Relaxed surfaces of HoCuIn (P-62m)

Miller indices refer to the conventional cell with roughly a = 7.4 Å, c = 3.9 Å. A slab's termination, or an adsorbate's site, needn't be the most stable one. Unless it was free, the lattice is the bulk crystal's, which may come from another functional.

A (11-21) slab (9 Cu, 9 Ho and 9 In atoms), relaxed in RPBE with the first 9 atoms held:
27
Lattice="8.5483 0 0 -1.5734 8.4022 0 0 0 22.1614" pbc="T T F"
Cu 6.075 0.453 10.399
Cu -0.673 6.054 10.399
Ho 6.359 3.451 10.648
Ho 2.222 6.885 10.648
In 3.568 1.651 11.1
In 0.966 3.811 11.1
Ho 0.422 0.508 11.265
In 5.369 6.467 11.724
Cu 3.601 4.338 11.763
Cu 6.162 3.835 7.902
Cu 2.635 6.763 7.902
Ho 4.57 1.255 8.095
Ho 0.393 4.723 8.095
In 7.78 1.552 8.259
In 0.094 7.933 8.259
Ho 5.569 6.708 8.614
In 3.519 4.24 8.711
Cu 1.801 2.169 8.985
Cu 7.829 2.549 13.124
Cu 1.065 8.165 13.124
Ho 5.59 0.608 13.379
Ho -0.431 5.607 13.379
Ho 2.192 2.641 13.824
In 5.342 3.774 13.999
In 2.726 5.946 13.999
Cu 5.395 6.499 14.445
In 0.131 0.158 14.467

A (11-21) slab (9 Cu, 9 Ho and 9 In atoms), relaxed in RPBE with the first 14 atoms held:
27
Lattice="8.5483 0 0 -1.5734 8.4022 0 0 0 22.1614" pbc="T T F"
In 0.131 0.158 6.445
Cu 5.395 6.499 6.467
In 5.342 3.774 6.912
In 2.726 5.946 6.912
Ho 2.192 2.641 7.088
Ho 5.59 0.608 7.532
Ho -0.431 5.607 7.532
Cu 7.829 2.549 7.787
Cu 1.065 8.165 7.787
Cu 3.601 4.338 9.149
In 5.369 6.467 9.187
Ho 0.422 0.508 9.647
In 3.568 1.651 9.811
In 0.966 3.811 9.811
Ho 6.33 3.447 10.229
Ho 2.223 6.856 10.229
Cu 6.07 0.432 10.511
Cu -0.693 6.046 10.511
Cu 1.791 2.158 11.922
In 3.509 4.227 12.198
Ho 5.558 6.695 12.299
In 7.765 1.545 12.635
In 0.089 7.917 12.635
Ho 4.561 1.241 12.81
Ho 0.38 4.711 12.81
Cu 6.15 3.817 12.988
Cu 2.62 6.747 12.988

A (11-21) slab with C added as an adsorbate (1 C, 9 Cu, 9 Ho and 9 In atoms), relaxed in RPBE with the first 14 atoms held:
28
Lattice="8.5483 0 0 -1.5734 8.4022 0 0 0 22.1614" pbc="T T F"
In 0.131 0.158 6.445
Cu 5.395 6.499 6.467
In 5.342 3.774 6.912
In 2.726 5.946 6.912
Ho 2.192 2.641 7.088
Ho 5.59 0.608 7.532
Ho -0.431 5.607 7.532
Cu 7.829 2.549 7.787
Cu 1.065 8.165 7.787
Cu 3.601 4.338 9.149
In 5.369 6.467 9.187
Ho 0.422 0.508 9.647
In 3.568 1.651 9.811
In 0.966 3.811 9.811
Ho 6.306 3.425 10.201
Ho 2.266 6.855 10.289
Cu 6.054 0.413 10.535
Cu -0.697 6.039 10.493
Cu 1.725 2.068 11.897
C 3.6 7.71 12.056
In 3.404 4.161 12.208
Ho 5.528 6.598 12.39
In 7.695 1.51 12.613
In -0.003 7.844 12.711
Ho 0.257 4.607 12.817
Ho 4.387 1.169 12.966
Cu 6.039 3.688 12.973
Cu 2.406 6.568 13.138

A (11-21) slab with C added as an adsorbate (1 C, 9 Cu, 9 Ho and 9 In atoms), relaxed in RPBE with the first 15 atoms held:
28
Lattice="8.5483 0 0 -1.5734 8.4022 0 0 0 22.1614" pbc="T T F"
Cu 6.162 3.835 6.652
Cu 2.635 6.763 6.652
Ho 4.57 1.255 6.845
Ho 0.393 4.723 6.845
In 7.78 1.552 7.009
In 0.094 7.933 7.009
Ho 5.569 6.708 7.364
In 3.519 4.24 7.461
Cu 1.801 2.169 7.735
Cu 6.075 0.453 9.149
Cu -0.673 6.054 9.149
Ho 6.359 3.451 9.398
Ho 2.222 6.885 9.398
In 3.568 1.651 9.85
In 0.966 3.811 9.85
Ho 0.387 0.466 10.229
Cu 3.606 4.344 10.386
In 5.304 6.389 10.396
Cu 7.97 2.797 11.95
Cu 1.283 8.349 11.95
Ho 5.898 0.597 12.105
Ho -0.499 5.908 12.105
C 6.364 7.667 12.111
Ho 2.401 2.892 12.591
In 5.497 3.761 12.757
In 2.685 6.096 12.757
Cu 5.301 6.386 13.189
In 0.519 0.625 13.586

A (11-21) slab with C added as an adsorbate (1 C, 9 Cu, 9 Ho and 9 In atoms), relaxed in RPBE with the first 15 atoms held:
28
Lattice="8.5483 0 0 -1.5734 8.4022 0 0 0 22.1614" pbc="T T F"
Cu 6.162 3.835 6.652
Cu 2.635 6.763 6.652
Ho 4.57 1.255 6.845
Ho 0.393 4.723 6.845
In 7.78 1.552 7.009
In 0.094 7.933 7.009
Ho 5.569 6.708 7.364
In 3.519 4.24 7.461
Cu 1.801 2.169 7.735
Cu 6.075 0.453 9.149
Cu -0.673 6.054 9.149
Ho 6.359 3.451 9.398
Ho 2.222 6.885 9.398
In 3.568 1.651 9.85
In 0.966 3.811 9.85
Ho 0.428 0.497 10.121
Cu 3.573 4.321 10.338
In 5.321 6.37 10.488
Cu 7.72 2.908 11.784
Cu 1.324 8.102 11.924
Ho -0.356 5.64 12.033
Ho 6.108 0.549 12.252
C -0.103 1.2 12.32
Ho 1.958 2.444 12.609
In 5.18 3.638 12.567
In 2.815 5.842 12.735
Cu 5.483 6.314 13.275
In -1.05 8.066 13.842

A (11-21) slab (9 Cu, 9 Ho and 9 In atoms), relaxed in RPBE with the first 15 atoms held:
27
Lattice="8.5483 0 0 -1.5734 8.4022 0 0 0 22.1614" pbc="T T F"
Cu 6.162 3.835 6.652
Cu 2.635 6.763 6.652
Ho 4.57 1.255 6.845
Ho 0.393 4.723 6.845
In 7.78 1.552 7.009
In 0.094 7.933 7.009
Ho 5.569 6.708 7.364
In 3.519 4.24 7.461
Cu 1.801 2.169 7.735
Cu 6.075 0.453 9.149
Cu -0.673 6.054 9.149
Ho 6.359 3.451 9.398
Ho 2.222 6.885 9.398
In 3.568 1.651 9.85
In 0.966 3.811 9.85
Ho 0.443 0.532 9.985
Cu 3.598 4.333 10.361
In 5.342 6.432 10.49
Cu 7.835 2.544 11.866
Cu 1.066 8.165 11.867
Ho 5.601 0.602 12.124
Ho -0.432 5.609 12.125
Ho 2.195 2.639 12.553
In 5.313 3.773 12.7
In 2.739 5.914 12.702
In 0.15 0.168 13.207
Cu 5.411 6.508 13.201

A (11-21) slab with N added as an adsorbate (9 Cu, 9 Ho, 9 In and 1 N atoms), relaxed in RPBE with the first 14 atoms held:
28
Lattice="8.5483 0 0 -1.5734 8.4022 0 0 0 22.1614" pbc="T T F"
In 0.131 0.158 6.445
Cu 5.395 6.499 6.467
In 5.342 3.774 6.912
In 2.726 5.946 6.912
Ho 2.192 2.641 7.088
Ho 5.59 0.608 7.532
Ho -0.431 5.607 7.532
Cu 7.829 2.549 7.787
Cu 1.065 8.165 7.787
Cu 3.601 4.338 9.149
In 5.369 6.467 9.187
Ho 0.422 0.508 9.647
In 3.568 1.651 9.811
In 0.966 3.811 9.811
Ho 2.219 6.835 10.217
Ho 6.33 3.506 10.338
Cu 6.065 0.43 10.504
Cu -0.665 6.061 10.474
Cu 1.701 2.083 11.911
N 6.905 4.894 12.049
In 3.434 4.098 12.266
Ho 5.54 6.555 12.321
In 0.08 7.862 12.609
In 7.702 1.392 12.725
Ho 4.459 1.094 12.832
Ho 0.266 4.539 12.908
Cu 2.524 6.596 12.983
Cu 5.951 3.471 13.179

A (11-21) slab with N added as an adsorbate (9 Cu, 9 Ho, 9 In and 1 N atoms), relaxed in RPBE with the first 15 atoms held:
28
Lattice="8.5483 0 0 -1.5734 8.4022 0 0 0 22.1614" pbc="T T F"
Cu 6.162 3.835 6.652
Cu 2.635 6.763 6.652
Ho 4.57 1.255 6.845
Ho 0.393 4.723 6.845
In 7.78 1.552 7.009
In 0.094 7.933 7.009
Ho 5.569 6.708 7.364
In 3.519 4.24 7.461
Cu 1.801 2.169 7.735
Cu 6.075 0.453 9.149
Cu -0.673 6.054 9.149
Ho 6.359 3.451 9.398
Ho 2.222 6.885 9.398
In 3.568 1.651 9.85
In 0.966 3.811 9.85
Ho 0.446 0.533 9.945
Cu 3.597 4.366 10.357
In 5.408 6.415 10.504
Cu 7.75 2.471 11.785
Cu 1.021 8.165 11.818
Ho 5.568 0.59 12.095
Ho -0.376 5.5 12.37
In 5.279 3.811 12.616
Ho 2.114 2.881 12.717
In 2.726 6.207 13.036
In 0.114 0.145 13.13
Cu 5.361 6.518 13.252
N 1.268 4.66 13.425

A (11-21) slab (9 Cu, 9 Ho and 9 In atoms), relaxed in RPBE with the first 14 atoms held:
27
Lattice="8.5483 0 0 -1.5734 8.4022 0 0 0 22.1614" pbc="T T F"
In 0.131 0.158 6.445
Cu 5.395 6.499 6.467
In 5.342 3.774 6.912
In 2.726 5.946 6.912
Ho 2.192 2.641 7.088
Ho 5.59 0.608 7.532
Ho -0.431 5.607 7.532
Cu 7.829 2.549 7.787
Cu 1.065 8.165 7.787
Cu 3.601 4.338 9.149
In 5.369 6.467 9.187
Ho 0.422 0.508 9.647
In 3.568 1.651 9.811
In 0.966 3.811 9.811
Ho 6.329 3.444 10.238
Ho 2.221 6.854 10.235
Cu 6.068 0.421 10.515
Cu -0.701 6.042 10.515
Cu 1.784 2.149 11.926
In 3.497 4.209 12.209
Ho 5.547 6.676 12.308
In 7.753 1.529 12.643
In 0.085 7.902 12.635
Ho 4.554 1.228 12.809
Ho 0.372 4.7 12.809
Cu 6.142 3.8 12.998
Cu 2.61 6.734 12.993

A (11-21) slab with H added as an adsorbate (9 Cu, 1 H, 9 Ho and 9 In atoms), relaxed in RPBE with the first 14 atoms held:
28
Lattice="8.5483 0 0 -1.5734 8.4022 0 0 0 22.1614" pbc="T T F"
In 0.131 0.158 6.445
Cu 5.395 6.499 6.467
In 5.342 3.774 6.912
In 2.726 5.946 6.912
Ho 2.192 2.641 7.088
Ho 5.59 0.608 7.532
Ho -0.431 5.607 7.532
Cu 7.829 2.549 7.787
Cu 1.065 8.165 7.787
Cu 3.601 4.338 9.149
In 5.369 6.467 9.187
Ho 0.422 0.508 9.647
In 3.568 1.651 9.811
In 0.966 3.811 9.811
Ho 6.331 3.446 10.203
Ho 2.255 6.853 10.219
Cu 6.1 0.432 10.5
Cu -0.672 6.062 10.461
Cu 1.814 2.215 11.925
In 3.53 4.264 12.214
Ho 5.671 6.664 12.369
In 7.783 1.595 12.598
In 0.179 7.987 12.583
Ho 4.624 1.294 12.791
Ho 0.33 4.776 12.818
Cu 2.676 6.781 12.955
Cu 6.161 3.852 13.075
H 6.852 5.239 13.793

A (11-21) slab with H added as an adsorbate (9 Cu, 1 H, 9 Ho and 9 In atoms), relaxed in RPBE with the first 15 atoms held:
28
Lattice="8.5483 0 0 -1.5734 8.4022 0 0 0 22.1614" pbc="T T F"
Cu 6.162 3.835 6.652
Cu 2.635 6.763 6.652
Ho 4.57 1.255 6.845
Ho 0.393 4.723 6.845
In 7.78 1.552 7.009
In 0.094 7.933 7.009
Ho 5.569 6.708 7.364
In 3.519 4.24 7.461
Cu 1.801 2.169 7.735
Cu 6.075 0.453 9.149
Cu -0.673 6.054 9.149
Ho 6.359 3.451 9.398
Ho 2.222 6.885 9.398
In 3.568 1.651 9.85
In 0.966 3.811 9.85
Ho 0.458 0.537 9.983
Cu 3.606 4.342 10.37
In 5.346 6.463 10.505
Cu 7.843 2.583 11.855
Cu 1.135 8.26 12.033
Ho -0.389 5.703 12.082
Ho 5.561 0.658 12.164
Ho 2.257 2.667 12.576
In 5.391 3.905 12.66
In 2.777 5.925 12.712
H 3.556 0.954 13.103
In 0.1 0.248 13.194
Cu 5.426 6.579 13.212

A (11-21) slab with S added as an adsorbate (9 Cu, 9 Ho, 9 In and 1 S atoms), relaxed in RPBE with the first 14 atoms held:
28
Lattice="8.5483 0 0 -1.5734 8.4022 0 0 0 22.1614" pbc="T T F"
In 0.131 0.158 6.445
Cu 5.395 6.499 6.467
In 5.342 3.774 6.912
In 2.726 5.946 6.912
Ho 2.192 2.641 7.088
Ho 5.59 0.608 7.532
Ho -0.431 5.607 7.532
Cu 7.829 2.549 7.787
Cu 1.065 8.165 7.787
Cu 3.601 4.338 9.149
In 5.369 6.467 9.187
Ho 0.422 0.508 9.647
In 3.568 1.651 9.811
In 0.966 3.811 9.811
Ho 6.334 3.477 10.234
Ho 2.267 6.851 10.205
Cu 6.099 0.447 10.477
Cu -0.645 6.082 10.461
Cu 1.839 2.243 11.928
In 3.577 4.287 12.144
In 7.8 1.641 12.536
Ho 5.671 6.72 12.457
In 0.248 8.027 12.477
Ho 4.632 1.313 12.789
Ho 0.398 4.78 12.908
Cu 2.699 6.802 12.928
Cu 6.142 3.808 13.131
S 6.969 5.564 14.428

A (11-21) slab with S added as an adsorbate (9 Cu, 9 Ho, 9 In and 1 S atoms), relaxed in RPBE with the first 15 atoms held:
28
Lattice="8.5483 0 0 -1.5734 8.4022 0 0 0 22.1614" pbc="T T F"
Cu 6.162 3.835 6.652
Cu 2.635 6.763 6.652
Ho 4.57 1.255 6.845
Ho 0.393 4.723 6.845
In 7.78 1.552 7.009
In 0.094 7.933 7.009
Ho 5.569 6.708 7.364
In 3.519 4.24 7.461
Cu 1.801 2.169 7.735
Cu 6.075 0.453 9.149
Cu -0.673 6.054 9.149
Ho 6.359 3.451 9.398
Ho 2.222 6.885 9.398
In 3.568 1.651 9.85
In 0.966 3.811 9.85
Ho 0.449 0.519 9.947
Cu 3.564 4.367 10.438
In 5.405 6.422 10.475
Cu 7.798 2.476 11.794
Cu 1.041 8.118 11.807
Ho 5.586 0.589 12.099
Ho -0.44 5.539 12.251
Ho 2.173 2.66 12.622
In 5.299 3.773 12.644
In 2.796 6.104 12.754
In 0.127 0.113 13.126
Cu 5.393 6.483 13.209
S 1.131 4.523 14.115
